Relaxed surfaces of PbBi3Mg5Li3 (R3m)

Miller indices refer to the conventional cell with roughly a = 9.6 Å, c = 11.8 Å. A slab's termination, or an adsorbate's site, needn't be the most stable one. Unless it was free, the lattice is the bulk crystal's, which may come from another functional.

A (02-21) slab (9 Bi, 9 Li, 15 Mg and 3 Pb atoms), relaxed in r2SCAN with the first 12 atoms held:
36
Lattice="9.6136 0 0 -4.7959 8.3319 0 0 0 24.4088" pbc="T T F"
Mg 2.473 1.412 11.246
Mg 0.021 5.547 11.158
Mg 4.828 5.484 11.246
Mg 7.144 1.428 11.258
Bi 0.008 2.773 12.209
Pb 4.819 2.772 12.209
Bi -2.388 6.94 12.213
Bi 2.419 6.942 12.209
Li 4.811 0.051 13.175
Mg 2.478 4.126 13.167
Li 7.173 4.137 13.175
Li -4.792 8.33 13.25
Mg -2.33 4.155 7.54
Mg 0.054 8.278 7.54
Mg 9.574 0.023 7.588
Mg 2.355 4.197 7.791
Bi 2.414 1.356 8.128
Pb -0.012 5.566 8.135
Bi 4.846 5.563 8.128
Bi 7.196 1.398 8.193
Mg -2.313 6.896 9.342
Li -0.04 2.83 9.358
Li 4.842 2.759 9.411
Li 2.345 6.955 9.358
Mg 4.821 2.771 15.103
Mg 0.042 2.677 15.199
Mg 2.519 6.961 15.199
Mg -2.479 6.992 15.254
Bi 2.42 4.16 16.111
Bi -2.386 4.172 16.17
Bi 0.012 8.319 16.17
Pb -4.765 8.314 16.293
Mg 7.273 1.353 16.776
Li 0.038 5.537 16.85
Li 2.384 1.385 16.94
Li 4.806 5.575 16.94

A (0001) slab (9 Bi, 9 Li, 15 Mg and 3 Pb atoms), relaxed in r2SCAN with the first 12 atoms held:
36
Lattice="9.6245 0 0 -4.8122 8.335 0 0 0 24.4327" pbc="T T F"
Mg 0 5.557 11.153
Li 2.453 1.416 11.252
Li 7.172 1.416 11.252
Li 4.812 5.503 11.252
Bi 0 2.776 12.211
Pb 4.812 2.778 12.207
Bi -2.408 6.947 12.211
Bi 2.408 6.947 12.211
Mg 4.812 0.062 13.158
Mg 2.46 4.136 13.158
Mg 7.165 4.136 13.158
Mg 0 0 13.28
Li -2.339 4.206 7.48
Li 2.339 4.206 7.48
Li 0 8.258 7.48
Mg 0 0 7.758
Bi 2.423 1.399 8.229
Bi 7.201 1.399 8.229
Bi 4.812 5.537 8.229
Pb 0 5.557 8.213
Mg 0 2.89 9.223
Mg -2.309 6.89 9.223
Mg 2.309 6.89 9.223
Mg 4.812 2.778 9.325
Mg 4.812 2.778 14.999
Li 0 2.666 15.069
Li -2.504 7.002 15.069
Li 2.504 7.002 15.069
Pb 0 0 16.225
Bi 4.812 0.041 16.281
Bi 2.442 4.147 16.281
Bi 7.183 4.147 16.281
Mg 0 5.557 16.589
Mg 2.311 1.334 16.846
Mg 7.314 1.334 16.846
Mg 4.812 5.667 16.846

A (11-20) slab (18 Bi, 18 Li, 30 Mg and 6 Pb atoms), relaxed in r2SCAN:
72
Lattice="9.6136 0 0 0.0217 13.6033 0 0 0 29.0044" pbc="T T F"
Bi 2.41 10.075 7.097
Bi 7.242 10.218 7.187
Li 4.85 8.466 7.345
Li 9.609 8.489 7.361
Mg 0.092 11.601 7.597
Mg 4.746 11.63 7.578
Pb 4.823 0.069 9.525
Pb 4.793 6.747 9.519
Bi 9.593 0.072 9.592
Bi 0.025 6.769 9.597
Mg 2.499 8.503 9.582
Li 2.482 11.796 9.622
Mg 7.143 8.52 9.654
Mg 7.155 11.854 9.654
Li 2.45 5.277 9.771
Mg 7.163 5.384 9.858
Mg 7.148 1.502 10.023
Mg 2.464 1.314 10.211
Mg 4.786 5.263 11.98
Li 0.014 8.476 12.042
Li 4.835 8.478 11.962
Mg 4.825 12.009 11.988
Li 4.83 1.747 12.135
Bi 2.412 3.468 12.106
Bi 7.222 3.468 12.108
Mg 0.025 5.251 12.114
Bi 2.428 10.233 12.071
Bi 7.224 10.233 12.126
Mg 9.619 11.988 12.108
Li 9.609 1.755 12.225
Mg 2.365 11.98 14.432
Pb 0.007 0.038 14.495
Bi 4.808 0.035 14.498
Mg 2.348 1.713 14.549
Mg 7.289 1.672 14.545
Pb 0.018 6.84 14.51
Bi 4.819 6.837 14.506
Mg 2.359 8.515 14.455
Mg 7.3 8.474 14.459
Li 7.282 11.985 14.453
Mg 2.354 5.178 14.572
Li 7.272 5.183 14.552
Li 9.62 8.557 16.779
Bi 2.417 3.431 16.934
Bi 7.213 3.432 16.878
Mg 9.608 5.186 16.896
Li 4.841 8.549 16.869
Bi 2.422 10.269 16.899
Bi 7.233 10.27 16.896
Mg 0.036 12.053 16.89
Li 0.003 1.674 16.962
Li 4.824 1.677 17.043
Mg 4.815 5.207 17.016
Mg 4.796 12.065 17.024
Mg 2.475 8.115 18.793
Mg 7.159 8.303 18.981
Mg 7.174 12.186 19.147
Li 2.461 12.079 19.233
Mg 2.488 1.701 19.422
Mg 7.132 1.718 19.35
Li 2.471 4.994 19.383
Mg 7.144 5.052 19.351
Bi 9.604 6.873 19.412
Bi 0.036 13.571 19.408
Pb 4.834 6.871 19.479
Pb 4.804 13.549 19.485
Mg 0.081 4.799 21.407
Mg 4.735 4.829 21.427
Li 9.598 1.688 21.644
Li 4.839 1.664 21.659
Bi 7.232 3.416 21.818
Bi 2.399 3.273 21.907
